Relaxed structures from a DFT study of the reaction O-H* + MoOCl4 → O-MoOCl3* + HCl (first ligand exchange) on α-cristobalite SiO2(101) with 4.9 single silanols per nm²

They can include metastable forms and reference structures, such as a clean host or a free molecule. Learned potentials proposed many of the starting structures, and made any amorphous part.

A slab (Cl3H15MoO65Si32), relaxed in r2SCAN+rVV10 with the first 40 atoms held:
116
Lattice="12.8567 0 0 -2.0524 12.6918 0 0 0 25" pbc="T T F"
H 7.08 2.814 6
H 3.353 5.987 6
H -0.375 9.16 6
H 8.755 12.333 6
H 1.73 0.184 6.474
H 10.859 3.357 6.474
H 7.132 6.53 6.474
H 3.405 9.703 6.474
O 5.86 1.102 7.332
O 2.133 4.275 7.332
O 11.262 7.448 7.332
O 7.535 10.621 7.332
Si 6.589 2.542 7.355
Si 2.862 5.715 7.355
Si -0.866 8.888 7.355
Si 8.264 12.061 7.355
Si 2.254 0.295 7.843
O 9.267 0.518 7.774
Si 11.383 3.467 7.843
O 5.539 3.691 7.774
Si 7.656 6.64 7.843
O 1.812 6.864 7.774
Si 3.929 9.813 7.843
O 10.941 10.037 7.774
O 0 2.816 7.898
O 9.129 5.989 7.898
O 5.402 9.162 7.898
O 1.675 12.335 7.898
Si 5.232 0.017 8.345
O 2.383 1.84 8.29
Si 1.505 3.19 8.345
O 11.512 5.013 8.29
Si 10.634 6.363 8.345
O 7.785 8.186 8.29
Si 6.907 9.536 8.345
O 4.058 11.358 8.29
O 7.806 2.577 8.414
O 4.078 5.75 8.414
O 0.351 8.923 8.414
O 9.481 12.096 8.414
Si 1.646 8.062 8.847
Si 10.776 11.24 8.843
Si 9.107 1.719 8.853
O 10.408 2.675 8.862
Si 5.378 4.894 8.852
O 6.68 5.848 8.863
O 2.949 9.02 8.868
O -0.77 12.186 8.866
O 1.556 3.844 9.816
O 10.661 7.013 9.82
O 6.945 10.168 9.829
O 5.238 0.605 9.852
O 1.428 7.454 10.327
O 10.541 10.667 10.331
O 8.927 1.147 10.351
O 5.195 4.33 10.356
O 0.169 2.127 11.206
Si 4.672 0.419 11.349
Si 0.91 3.564 11.262
O 9.265 5.331 11.252
Si 10.032 6.756 11.281
O 5.516 8.517 11.262
Si 6.324 9.923 11.296
O 1.821 11.702 11.456
O -0.137 4.738 11.617
O 3.66 1.63 11.684
O 9.012 7.949 11.651
O 5.315 11.131 11.653
Si 1.957 7.615 11.844
Si 11.089 10.852 11.836
Si 9.463 1.35 11.869
Si 5.719 4.539 11.876
O -0.301 10.173 11.938
O 10.943 0.731 12.047
O 3.436 6.992 11.999
O 7.185 3.904 12.074
O 2.087 9.185 12.224
O -1.581 12.408 12.236
Si 12.484 1.092 12.335
O 9.579 2.915 12.251
O 5.837 6.102 12.273
Si 4.951 7.45 12.333
O 5.875 0.46 12.421
O 2.073 3.6 12.384
Si 8.726 4.281 12.368
O 11.22 6.769 12.377
O 7.488 9.907 12.413
Si 1.21 10.522 12.351
Si 3.408 2.789 12.789
Si -0.352 5.87 12.759
O 0.946 6.839 12.837
Si 8.828 9.08 12.804
O 10.079 10.106 12.839
Si 5.129 12.262 12.803
O 8.453 0.568 12.85
O 4.68 3.781 12.857
O -0.187 1.794 13.794
O 8.86 4.944 13.845
O 5.092 8.192 13.776
O 1.238 10.962 13.944
H 0.657 1.641 14.238
O 3.059 2.162 14.247
H 9.751 5.034 14.206
O -0.702 5.161 14.178
O 4.87 11.589 14.247
H -0.389 4.26 14.311
O 8.733 8.429 14.276
H 8.275 7.59 14.372
H 5.071 10.653 14.351
H 4.585 7.854 14.519
H 3.743 1.692 14.729
O -0.512 9.054 15.107
Mo 0.561 10.238 15.524
Cl 2.526 9.004 15.66
Cl -0.808 12.087 15.672
Cl 0.655 10.31 17.814
